Relaxed point defects in BaY4Si5O17 (P21/m)

Each is one defect in a periodic cell, named by the atoms that it adds and removes. Nearby atoms may have rearranged, and its site needn't be the most stable one. Unless it was free, the lattice is the bulk crystal's, which may come from another functional.

One O vacancy (Ba6O101Si30Y24), relaxed in r2SCAN:
161
Lattice="-7.5155 0 6.5905 -24.1409 0 6.5857 0 -19.7935 0" pbc="T T T"
O 0 -9.897 0
O -4.075 -19.118 2.032
O -2.601 -16.36 1.956
O -2.586 -13.331 1.972
Ba -4.816 -14.814 2.061
O -4.092 -10.581 2.067
O -3.893 -7.325 2.312
O -3.873 -2.564 2.33
O -6.342 -6.246 2.396
O -6.351 -3.63 2.437
Y -7.97 -9.15 2.507
Y -7.957 -0.765 2.537
O -7.067 -18.517 3.131
O -7.065 -11.164 3.181
Si -5.243 -7.205 3.225
Si -5.224 -2.687 3.244
Si -7.828 -17.097 3.32
Si -10.767 -7.22 3.253
Si -10.778 -2.693 3.252
Si -7.822 -12.59 3.354
O -11.527 -8.643 3.43
O -5.994 -8.634 3.392
O -11.51 -1.256 3.424
O -5.97 -1.254 3.38
Y -5.105 -19.035 4.031
Y -10.624 -19.023 4.055
O -6.712 -16.152 4.142
O -12.247 -16.148 4.147
O -12.243 -13.524 4.13
Y -10.646 -10.673 4.082
Y -5.094 -10.659 4.083
O -14.711 -17.233 4.243
O -9.182 -17.2 4.229
O -6.707 -13.536 4.182
O -9.156 -12.462 4.284
O -14.7 -12.443 4.277
O -14.497 -9.197 4.521
O -8.968 -9.23 4.523
Ba -8.218 -4.927 4.543
O -14.518 -0.671 4.538
O -15.995 -6.454 4.617
O -10.416 -6.468 4.632
Ba -13.773 -4.911 4.555
O -10.438 -3.431 4.64
O -8.841 -0.502 4.627
O -15.987 -3.44 4.655
Si -12.292 -14.825 5.131
Si -17.843 -14.873 5.165
Si -6.753 -14.86 5.154
O -18.576 -7.388 5.846
O -7.53 -7.355 5.823
O -13.064 -7.315 5.83
O -18.658 -2.642 5.777
O -12.972 -2.399 5.896
O -7.353 -2.296 5.945
Si -19.468 -1.259 5.945
O -19.207 -14.907 6.046
O -13.659 -14.83 5.998
O -10.955 -14.815 6.047
Si -19.496 -8.702 5.961
Si -13.934 -8.666 5.951
Si -8.417 -8.692 5.955
Si -13.972 -1.144 5.996
O -22.108 -18.472 6.143
O -22.037 -14.879 6.061
O -16.496 -14.875 6.07
O -8.098 -14.876 6.059
Si -8.224 -0.937 6.095
O -16.427 -18.325 6.184
O -10.969 -18.341 6.155
O -21.977 -11.353 6.204
O -10.892 -11.361 6.212
O -16.46 -11.345 6.201
Y -9.504 -16.663 6.44
Y -20.607 -16.74 6.455
Y -14.955 -16.671 6.465
Y -20.534 -13.065 6.468
Y -15.008 -13.039 6.467
Y -9.433 -13.034 6.479
O -18.417 -0.162 6.531
O -13.239 -19.632 6.645
O -18.655 -9.939 6.611
O -13.002 -9.855 6.566
Y -22.224 -6.759 6.698
Y -16.648 -6.755 6.709
Y -11.122 -6.728 6.708
Y -22.152 -3.13 6.736
Y -16.701 -3.123 6.711
Y -11.05 -3.054 6.721
O -20.765 -8.433 6.964
O -15.196 -8.449 6.975
O -9.679 -8.44 6.972
O -20.688 -1.453 7.021
O -15.23 -1.468 6.992
O -9.549 -1.321 7.034
Si -23.432 -18.856 7.081
O -20.702 -4.978 7.13
O -23.558 -4.918 7.117
O -15.161 -4.919 7.106
O -12.45 -4.886 7.13
O -9.619 -4.914 7.115
Si -17.685 -18.65 7.18
Si -12.188 -18.534 7.231
O -24.303 -17.497 7.231
Si -23.239 -11.101 7.222
Si -17.723 -11.127 7.226
Si -12.16 -11.091 7.215
O -17.997 -4.964 7.178
O -18.684 -17.395 7.28
O -18.592 -12.478 7.346
O -13.08 -12.405 7.33
O -12.998 -17.152 7.4
O -24.127 -12.438 7.353
Si -19.365 -4.968 8.045
Si -24.904 -4.933 8.023
Si -13.813 -4.92 8.012
O -22.815 -19.291 8.549
O -21.218 -16.362 8.536
O -15.67 -16.354 8.521
O -21.241 -13.326 8.544
O -17.138 -19.123 8.638
Ba -23.439 -14.866 8.634
Ba -17.883 -14.883 8.622
O -15.662 -13.339 8.559
O -22.688 -10.563 8.653
O -17.16 -10.596 8.655
O -16.957 -7.351 8.899
O -22.5 -7.332 8.892
O -22.474 -2.594 8.947
O -16.945 -2.561 8.934
O -24.949 -6.258 8.995
O -19.413 -6.27 9.046
O -24.944 -3.641 9.034
O -19.409 -3.645 9.029
Y -26.562 -9.135 9.093
Y -21.01 -9.121 9.094
Y -26.552 -0.758 9.145
Y -21.032 -0.77 9.121
O -20.129 -11.151 9.746
O -25.686 -18.54 9.796
O -20.147 -18.537 9.752
O -25.663 -11.159 9.785
Si -23.835 -7.204 9.822
Si -26.433 -17.106 9.932
Si -20.879 -17.1 9.924
Si -20.89 -12.574 9.923
Si -23.828 -2.696 9.856
Si -26.413 -12.589 9.951
O -24.592 -8.63 9.995
O -24.59 -1.277 10.045
Y -23.7 -19.029 10.639
O -25.306 -16.164 10.739
Y -23.687 -10.643 10.669
O -27.783 -17.23 10.846
O -25.315 -13.547 10.78
O -27.763 -12.469 10.864
O -27.564 -9.213 11.109
Ba -26.84 -4.979 11.115
O -27.582 -0.676 11.144
O -29.071 -6.462 11.204
O -29.056 -3.433 11.22
